Relaxed structures from a DFT study of the aqueous cleavage of the In-P bond of InCl2(H2O)-PH2 (a cluster model of InP) by HBr; 3 further explicit waters, its parts already together

They can include metastable forms and fragments. Learned potentials proposed many of the starting structures.

The reactants' complex (1 Br, 2 Cl, 11 H, 1 In, 4 O and 1 P atoms, singlet), relaxed in B3LYP-D4 in a continuum of water:
20
pbc="F F F"
O -0.754 -0.158 -1.293
In 1.196 -1.119 -1.7
Cl 2.126 0.734 -2.966
Cl 2.298 -0.852 0.512
P 0.809 -3.415 -2.612
Br -2.612 -1.657 0.85
O -1.29 0.474 2.907
O 0.595 1.504 1.64
O -0.493 2.45 -0.522
H -1.321 -0.623 -0.617
H -0.715 0.798 -1.032
H 0.697 -3.972 -1.308
H 2.204 -3.676 -2.712
H -1.296 2.984 -0.4
H -0.984 0.006 3.701
H -1.713 -0.219 2.333
H 1.172 0.77 1.305
H 0.185 1.941 0.82
H -0.194 1.056 2.195
H 0.089 2.972 -1.099

The products' complex (1 Br, 2 Cl, 11 H, 1 In, 4 O and 1 P atoms, singlet), relaxed in B3LYP-D4 in a continuum of water:
20
pbc="F F F"
O -1.211 -2.252 -0.488
In -1.243 -0.154 -1.435
Cl -0.798 -1.177 -3.644
Cl -3.712 -0.275 -1.388
P 2.19 2.304 0.417
Br -0.889 2.382 -2.014
O -0.109 -1.73 1.949
O -1.193 0.47 0.784
O 1.007 -0.466 -0.992
H -2.101 -2.631 -0.391
H -0.451 -2.095 2.78
H 3.248 2.511 1.339
H 1.207 3.008 1.156
H 2.526 3.376 -0.445
H -0.823 -2.229 0.423
H 0.857 -1.805 2.007
H -0.72 1.302 0.949
H -0.75 -0.216 1.344
H 1.438 0.307 -0.555
H 1.525 -0.63 -1.798

An intermediate (1 Br, 2 Cl, 11 H, 1 In, 4 O and 1 P atoms, singlet), relaxed in B3LYP-D4 in a continuum of water:
20
pbc="F F F"
O -1.536 -1.505 -1.213
In -1.093 2.008 0.797
Cl -2.023 1.66 -1.477
Cl 1.11 3.002 0.237
P -0.921 -0.074 2.201
Br -2.432 4.055 1.651
O 1.863 0.781 -1.973
O 1.77 -1.906 1.241
O 1.037 -1.525 -1.199
H -1.8 -0.564 -1.293
H -1.904 -1.797 -0.363
H -2.213 -0.545 1.846
H -1.343 0.561 3.399
H 1.091 -1.417 1.751
H 1.435 1.047 -2.802
H 1.628 1.483 -1.329
H 1.349 -0.596 -1.504
H 2.61 -1.47 1.457
H 1.362 -1.67 -0.239
H 0.012 -1.527 -1.187

An intermediate (1 Br, 2 Cl, 11 H, 1 In, 4 O and 1 P atoms, singlet), relaxed in B3LYP-D4 in a continuum of water:
20
pbc="F F F"
O -0.894 -0.81 -1.025
In -0.054 1.348 -0.878
Cl -0.936 1.735 -3.174
Cl 2.206 0.51 -1.547
P -2.509 1.856 0.146
Br 0.668 3.795 -0.192
O 2.647 -2.36 -0.109
O 0.362 0.672 1.311
O 0.261 -1.999 1.085
H -0.552 -1.39 -0.294
H -0.67 -1.261 -1.855
H -3.533 0.903 -0.021
H -3.121 3.01 -0.38
H -2.592 2.111 1.528
H 2.613 -1.488 -0.554
H 3.427 -2.315 0.466
H 0.36 -0.319 1.394
H 1.217 0.97 1.664
H -0.058 -2.693 1.681
H 1.156 -2.275 0.755
